Relaxed surfaces of SiO2 (Ia-3d)

Miller indices refer to the conventional cell with roughly a = 13.4 Å. A slab's termination, or an adsorbate's site, needn't be the most stable one. Unless it was free, the lattice is the bulk crystal's, which may come from another functional.

A (100) slab (96 O and 48 Si atoms), relaxed in r2SCAN:
144
Lattice="13.5368 0 0 0 13.5368 0 0 0 26.4729" pbc="T T F"
O 3.768 1.445 7.444
O 9.769 5.324 7.444
O 3 8.213 7.444
O 10.537 12.092 7.444
O 6.561 1.405 8.239
O 6.976 5.363 8.239
O 0.208 8.174 8.239
O 13.329 12.132 8.239
O 9.182 0.709 8.41
Si 5.024 1.901 8.447
Si 8.513 4.867 8.447
O 4.355 6.06 8.41
O 11.124 7.477 8.41
Si 1.744 8.67 8.447
Si 11.793 11.635 8.447
O 2.413 12.828 8.41
O 8.473 3.254 8.469
O 5.063 3.514 8.469
O 11.832 10.023 8.469
O 1.705 10.283 8.469
Si 2.941 0.794 8.73
Si 10.596 5.975 8.73
Si 3.827 7.562 8.73
Si 9.71 12.743 8.73
Si 8.025 1.762 8.876
Si 5.512 5.007 8.876
Si 12.28 8.53 8.876
Si 1.257 11.775 8.876
O 1.661 1.558 9.394
O 11.875 5.211 9.394
O 5.107 8.326 9.394
O 8.43 11.979 9.394
O 4.272 1.102 9.698
O 9.264 5.666 9.698
O 2.496 7.871 9.698
O 11.041 12.434 9.698
O 7.911 1.72 10.488
O 5.626 5.049 10.488
O 12.394 8.488 10.488
O 1.143 11.817 10.488
Si 1.191 1.645 10.958
Si 12.346 5.123 10.958
Si 5.578 8.414 10.958
Si 7.959 11.892 10.958
O 13.106 1.542 11.056
O 0.431 5.227 11.056
O 7.199 8.31 11.056
O 6.338 11.995 11.056
O 10.409 1.525 11.351
O 3.128 5.243 11.351
O 9.896 8.294 11.351
O 3.641 12.011 11.351
O 1.714 3.02 11.61
O 11.822 3.749 11.61
O 5.054 9.788 11.61
O 8.483 10.517 11.61
Si 8.855 1.177 11.686
Si 4.682 5.591 11.686
Si 11.45 7.946 11.686
Si 2.087 12.36 11.686
O 1.888 0.427 11.769
Si 11.821 2.153 11.842
Si 1.715 4.615 11.842
O 11.649 6.341 11.769
O 4.88 7.195 11.769
Si 8.484 8.922 11.842
Si 5.053 11.384 11.842
O 8.657 13.11 11.769
O 8.357 1.867 13.047
O 5.179 4.901 13.047
O 11.948 8.636 13.047
O 1.589 11.67 13.047
O 11.948 1.867 13.426
O 1.589 4.901 13.426
O 8.357 8.636 13.426
O 5.179 11.67 13.426
Si 8.484 2.153 14.631
Si 5.053 4.615 14.631
Si 11.821 8.922 14.631
Si 1.715 11.384 14.631
O 4.88 0.427 14.703
O 8.657 6.341 14.703
O 1.888 7.195 14.703
O 11.649 13.11 14.703
Si 11.45 1.177 14.787
Si 2.087 5.591 14.787
Si 8.855 7.946 14.787
Si 4.682 12.36 14.787
O 5.054 3.02 14.863
O 8.483 3.749 14.863
O 1.714 9.788 14.863
O 11.822 10.517 14.863
O 9.896 1.525 15.121
O 3.641 5.243 15.121
O 10.409 8.294 15.121
O 3.128 12.011 15.121
O 7.199 1.542 15.417
O 6.338 5.227 15.417
O 13.106 8.31 15.417
O 0.431 11.995 15.417
Si 5.578 1.645 15.515
Si 7.959 5.123 15.515
Si 1.191 8.414 15.515
Si 12.346 11.892 15.515
O 12.394 1.72 15.985
O 1.143 5.049 15.985
O 7.911 8.488 15.985
O 5.626 11.817 15.985
O 2.496 1.102 16.775
O 11.041 5.666 16.775
O 4.272 7.871 16.775
O 9.264 12.434 16.775
O 5.107 1.558 17.079
O 8.43 5.211 17.079
O 1.661 8.326 17.079
O 11.875 11.979 17.079
Si 12.28 1.762 17.597
Si 1.257 5.007 17.597
Si 8.025 8.53 17.597
Si 5.512 11.775 17.597
Si 3.827 0.794 17.743
Si 9.71 5.975 17.743
Si 2.941 7.562 17.743
Si 10.596 12.743 17.743
Si 1.744 1.901 18.026
O 11.832 3.254 18.004
O 1.705 3.514 18.004
Si 11.793 4.867 18.026
Si 5.024 8.67 18.026
O 8.473 10.023 18.004
O 5.063 10.283 18.004
Si 8.513 11.635 18.026
O 11.124 0.709 18.063
O 2.413 6.06 18.063
O 9.182 7.477 18.063
O 4.355 12.828 18.063
O 0.208 1.405 18.233
O 13.329 5.363 18.233
O 6.561 8.174 18.233
O 6.976 12.132 18.233
O 3 1.445 19.029
O 10.537 5.324 19.029
O 3.768 8.213 19.029
O 9.769 12.092 19.029
